Relaxed point defects in InAlP2 (P-4m2)

Each is one defect in a periodic cell, named by the atoms that it adds and removes. Nearby atoms may have rearranged, and its site needn't be the most stable one. Unless it was free, the lattice is the bulk crystal's, which may come from another functional.

Pt in place of one Al atom (Al11In12P24Pt, charge +1), relaxed in r2SCAN:
48
Lattice="-4.0164 -8.0328 -5.6932 4.0164 -8.0328 5.6932 -8.0328 4.0164 5.6932" pbc="T T T"
In -4.028 -8.016 -5.666
Al -6.172 -6.017 -2.798
P -2.021 -7.938 -1.668
P -2.026 -4.111 -1.667
P -6.051 -8.052 -1.566
P -2.014 -12.044 -1.537
P -6.072 -3.99 -1.54
In -4.022 -8.01 -0.057
In -0.006 -12.054 0.027
In -8.015 -8.041 0.037
In -4.027 -4.058 -0.047
In -8.037 -3.997 0.074
P -4.023 -10.016 1.524
P -0.042 -10.012 1.526
P -4.008 -6.038 1.533
P -0.004 -6.033 1.535
P -3.942 -2.032 1.498
P 0.006 -2.038 1.514
P -7.991 -6.03 1.584
P -0.12 -14.045 1.693
P -7.926 -1.996 1.723
Pt -10.048 -2.007 2.646
Al -2.04 -10.026 2.843
Al -10.028 -6.04 2.785
Al -2.013 -6.035 2.843
Al -1.981 -2.026 2.834
Al -6.01 -10.025 2.869
Al -5.985 -6.041 2.877
Al -5.868 -2.017 2.88
P -2.006 -4.025 4.126
P -6.017 -12.016 4.196
P -6.012 -8.045 4.198
P -2.026 -8.041 4.152
P 1.994 -8.037 4.154
P -5.976 -4.028 4.153
P -5.982 -0.001 4.153
In -8.034 -3.987 5.618
In -8.037 -0.04 5.624
In -0.018 -8.024 5.699
In -3.982 -4.011 5.716
In -0.019 -4.008 5.696
In -4.004 -8.028 5.751
P -0.075 -6.011 7.24
P -4.015 -6.01 7.278
P -4.005 -2.009 7.278
Al -6.05 -6.009 8.479
Al -6.031 -2.011 8.521
Al -2.027 -6.005 8.594

Pt in place of one Al atom (Al11In12P24Pt, charge +3), relaxed in r2SCAN:
48
Lattice="-4.0164 -8.0328 -5.6932 4.0164 -8.0328 5.6932 -8.0328 4.0164 5.6932" pbc="T T T"
Al -6.064 -6.005 -2.789
P -2.048 -7.974 -1.659
P -2.019 -4.04 -1.664
P -6.041 -8.038 -1.584
P -6.021 -3.98 -1.555
P -2.024 -12.041 -1.549
In -8.024 -8.038 0.016
In -4.076 -8.017 0.005
In -8.04 -4.04 0.004
In -4.051 -4.03 0.016
P -4.003 -10.03 1.527
P -0.026 -10.016 1.536
P -4.008 -6.025 1.535
P -0.019 -6.017 1.545
P -4.028 -2.002 1.521
P -0.041 -2.005 1.526
P 0.042 -14.028 1.613
P -8.018 -6.019 1.559
P -8.089 -1.988 1.638
Al -6.008 -10.018 2.829
Al -2.026 -10.011 2.844
Al -10.055 -6.069 2.759
Al -6.009 -6.03 2.844
Pt -10.047 -1.995 2.83
Al -2.034 -2.02 2.844
Al -2.023 -6.025 2.856
Al -5.974 -2.011 2.905
P -5.996 -12.02 4.137
P -6.012 -8.031 4.146
P 2.008 -8.014 4.149
P -6.022 -4.029 4.133
P -2.019 -4.016 4.121
P -6.006 0.018 4.125
P -2.008 -8.034 4.153
In -8.021 -7.974 5.652
In -4.024 -7.966 5.683
In -0.002 -8.014 5.694
In -8.016 -3.978 5.664
In -3.999 -3.992 5.687
In -0.023 -4.002 5.682
In -8.002 -0.015 5.669
P 0.028 -6.004 7.223
P -3.978 -6 7.255
P -4.01 -2.001 7.255
Al -1.964 -6.002 8.545
Al -6.014 -5.95 8.451
Al -6.025 -1.997 8.504
In -3.984 -4.037 11.347

Pt in place of one Al atom (Al11In12P24Pt, charge -1), relaxed in r2SCAN:
48
Lattice="-4.0164 -8.0328 -5.6932 4.0164 -8.0328 5.6932 -8.0328 4.0164 5.6932" pbc="T T T"
In -4.028 -7.953 -5.596
Al -6.135 -5.997 -2.834
P -2.014 -8.093 -1.755
P -2.035 -3.93 -1.749
P -6.043 -8.04 -1.589
P -1.998 -12.089 -1.542
P -6.091 -3.984 -1.542
In -3.964 -8.03 -0.123
In -3.984 -4.01 -0.118
In -8.004 -8.04 0.007
In -0.004 -12.074 0.083
In -8.026 -3.958 0.124
P -4.037 -10.006 1.523
P -0.039 -9.974 1.519
P -3.995 -6.027 1.469
P -0.016 -6.023 1.465
P -3.954 -2.014 1.491
P 0.02 -2.046 1.499
P -7.988 -6.054 1.566
P -0.081 -14.024 1.717
P -7.963 -1.993 1.728
Al -2.038 -10.019 2.835
Al 1.97 -9.917 2.823
Al -10.027 -6.12 2.81
Al -5.97 -6.049 2.846
Al -2.008 -6.028 2.794
Pt -10.045 -1.995 2.826
Al -5.908 -2.007 2.84
Al -1.971 -2.008 2.802
Al -6.015 -10.022 2.886
P -2.047 -8.016 4.141
P -5.967 -4.026 4.124
P -1.996 -4.016 4.098
P -5.988 0.006 4.14
P -6.022 -12.008 4.223
P -6.006 -8.032 4.21
P 2.009 -7.963 4.165
In -8.079 -4.012 5.553
In -8.1 0.005 5.558
In -0.025 -8.002 5.682
In -3.977 -4.011 5.692
In -0.008 -4 5.683
In -4.004 -8.057 5.812
P -0.083 -5.995 7.246
P -4.026 -5.976 7.275
P -4.002 -2.007 7.259
Al -6.047 -2.001 8.501
Al -2.042 -5.982 8.599

Pt in place of one Al atom (Al11In12P24Pt, charge -3), relaxed in r2SCAN:
48
Lattice="-4.0164 -8.0328 -5.6932 4.0164 -8.0328 5.6932 -8.0328 4.0164 5.6932" pbc="T T T"
Al -5.99 -6.037 -2.918
Al -2.008 -10.011 -2.802
P -2.03 -12.065 -1.594
P -6.005 -8.03 -1.552
P -1.992 -8.009 -1.611
P -6.002 -4.053 -1.58
P -1.996 -4.057 -1.614
In -3.935 -3.995 -0.056
In -0.042 -15.999 0.035
In -0.043 -12.139 0.026
In -3.926 -8.061 -0.046
In -0.07 -8.085 -0.034
In -8.024 -8.028 -0.013
In -7.984 -3.969 0.022
In -0.071 -3.97 -0.041
P 0.007 -10.082 1.541
P -4.009 -6.029 1.522
P -0.008 -6.023 1.499
P 0.029 -14.067 1.587
P -4.036 -10.067 1.565
P -8.029 -6.033 1.553
P -8.048 -2.035 1.588
P -3.999 -2.003 1.564
P 0.022 -1.986 1.556
Al -1.994 -10.082 2.829
Al -6.012 -6.05 2.837
Al -1.996 -6.038 2.803
Al 1.972 -6.038 2.822
Pt -10.034 -2.017 2.82
Al -6.044 -2.017 2.791
Al -1.982 -1.994 2.836
Al -6.033 -10.071 2.871
Al 1.987 -10.093 2.886
P -2.005 -8.043 4.095
P 1.99 -8.04 4.1
P -6.034 -4.031 4.127
P -2.011 -4.027 4.124
P -6.033 -0.017 4.14
P -6.036 -12.068 4.167
P -6.032 -8.057 4.152
In -3.995 -8.132 5.723
In -0.005 -8.048 5.675
In -4.033 -4.051 5.684
In 0.003 -4.035 5.688
P -4.038 -6.054 7.239
P -0.035 -6.041 7.244
P -4.024 -2.024 7.237
Al -2.038 -6.034 8.55

Pt in place of one Al atom (Al11In12P24Pt, charge -2, atomic moments summing to 0.6 μB), relaxed in r2SCAN:
48
Lattice="-4.0164 -8.0328 -5.6932 4.0164 -8.0328 5.6932 -8.0328 4.0164 5.6932" pbc="T T T"
Al -6.068 -6.005 -2.879
P -2.005 -8.049 -1.673
P -2.018 -3.974 -1.672
P -2.011 -12.068 -1.566
P -6.029 -8.025 -1.575
P -6.054 -4.006 -1.564
In -3.952 -8.037 -0.087
In -3.967 -3.99 -0.09
In -0.066 -3.98 -0.091
In -4.018 -12.039 -0.009
In -8.013 -8.02 -0.001
In -0.028 -15.982 0.07
In -0.022 -12.088 0.059
In -8.006 -3.953 0.077
P -4.04 -10.025 1.543
P -0.017 -10.008 1.533
P -4.001 -6.017 1.492
P -0.013 -6.011 1.481
P -3.973 -1.997 1.525
P 0.025 -2.008 1.528
P -0.038 -14.031 1.644
P -8.006 -6.032 1.563
P -7.997 -2 1.65
Al -2.02 -10.036 2.831
Al -5.987 -6.037 2.844
Al -2.003 -6.022 2.798
Al 1.979 -6.015 2.813
Pt -10.04 -1.996 2.822
Al -5.973 -1.998 2.811
Al -1.974 -1.992 2.816
Al -6.025 -10.033 2.881
Al 1.977 -9.99 2.86
Al -10.031 -6.049 2.855
P -2.028 -8.017 4.12
P 2.001 -7.986 4.133
P -5.994 -4.014 4.123
P -2.003 -4.01 4.11
P -6.005 0.006 4.14
P -6.031 -12.023 4.2
P -6.016 -8.031 4.185
In -8.086 -4.026 5.601
In -0.014 -8.011 5.678
In -4.001 -4.017 5.689
In -3.997 -8.075 5.773
P -0.063 -6.005 7.247
P -4.012 -2.002 7.249
P -4.032 -5.996 7.262
Al -2.04 -5.993 8.579

Pt in place of one Al atom (Al11In12P24Pt, atomic moments summing to 0.6 μB), relaxed in r2SCAN:
48
Lattice="-4.0164 -8.0328 -5.6932 4.0164 -8.0328 5.6932 -8.0328 4.0164 5.6932" pbc="T T T"
In -4.036 -7.997 -5.628
Al -6.162 -6.02 -2.802
P -2.017 -8.009 -1.693
P -2.031 -4.046 -1.69
P -6.05 -8.057 -1.564
P -2.01 -12.067 -1.534
P -6.078 -3.998 -1.533
In -3.997 -8.026 -0.074
In -4.007 -4.048 -0.066
In -8.011 -8.048 0.038
In -0.01 -12.072 0.059
In -8.029 -3.992 0.103
P -4.031 -10.021 1.532
P -0.041 -10.007 1.532
P -4.002 -6.042 1.518
P -0.008 -6.036 1.513
P -3.947 -2.032 1.503
P 0.012 -2.046 1.518
P -7.991 -6.048 1.588
P -0.123 -14.046 1.7
P -7.926 -2.008 1.719
Pt -10.049 -2.01 2.686
Al -2.04 -10.033 2.847
Al 1.974 -10 2.815
Al -10.029 -6.071 2.812
Al -2.007 -6.041 2.831
Al 1.994 -6.031 2.832
Al -1.977 -2.027 2.829
Al -6.014 -10.032 2.887
Al -5.979 -6.054 2.875
Al -5.882 -2.023 2.874
P -2.004 -4.03 4.125
P -6.021 -12.021 4.218
P -6.008 -8.048 4.214
P -2.035 -8.039 4.156
P 1.998 -8.019 4.161
P -5.972 -4.036 4.151
P -5.983 -0.009 4.159
In -8.053 -4.008 5.604
In -8.066 -0.027 5.607
In -0.02 -8.023 5.698
In -3.981 -4.021 5.719
In -0.014 -4.015 5.7
In -4.001 -8.05 5.788
P -4.021 -6.004 7.288
P -0.082 -6.016 7.253
P -4.005 -2.016 7.28
Al -2.035 -6.005 8.608

Pt in place of one Al atom (Al11In12P24Pt, charge +2, atomic moments summing to 0.6 μB), relaxed in r2SCAN:
48
Lattice="-4.0164 -8.0328 -5.6932 4.0164 -8.0328 5.6932 -8.0328 4.0164 5.6932" pbc="T T T"
Al -6.115 -6.022 -2.784
P -6.051 -8.056 -1.566
P -2.039 -7.976 -1.645
P -2.02 -4.08 -1.649
P -2.024 -12.054 -1.532
P -6.045 -3.997 -1.537
In -8.022 -8.048 0.037
In -4.055 -8.026 -0.015
In -4.038 -4.052 -0.006
In -8.038 -4.031 0.048
P -4.014 -10.033 1.535
P -0.035 -10.025 1.541
P -4.01 -6.042 1.542
P -0.014 -6.036 1.548
P -3.988 -2.026 1.519
P -0.019 -2.033 1.53
P -8.005 -6.034 1.583
P -0.038 -14.048 1.66
P -8.007 -1.998 1.681
Al -10.043 -6.065 2.783
Pt -10.046 -2.013 2.766
Al -2.01 -2.033 2.847
Al -6.01 -10.033 2.858
Al -2.034 -10.03 2.853
Al -5.997 -6.044 2.871
Al -2.02 -6.04 2.858
Al -5.926 -2.022 2.898
P -2.013 -4.03 4.131
P -5.994 -0.001 4.146
P -6.007 -12.027 4.178
P -6.012 -8.049 4.18
P -2.017 -8.047 4.158
P 2 -8.033 4.16
P -5.999 -4.036 4.151
In -8.031 -8.015 5.693
In -4.012 -8.001 5.723
In -0.013 -8.029 5.703
In -8.024 -3.995 5.65
In -3.989 -4.01 5.71
In -0.025 -4.015 5.699
In -8.016 -0.038 5.656
In -8.024 4.001 5.695
P -0.02 -6.019 7.241
P -3.997 -6.011 7.277
P -4.009 -2.014 7.276
Al -6.032 -5.988 8.474
Al -6.03 -2.013 8.519
Al -1.995 -6.011 8.578
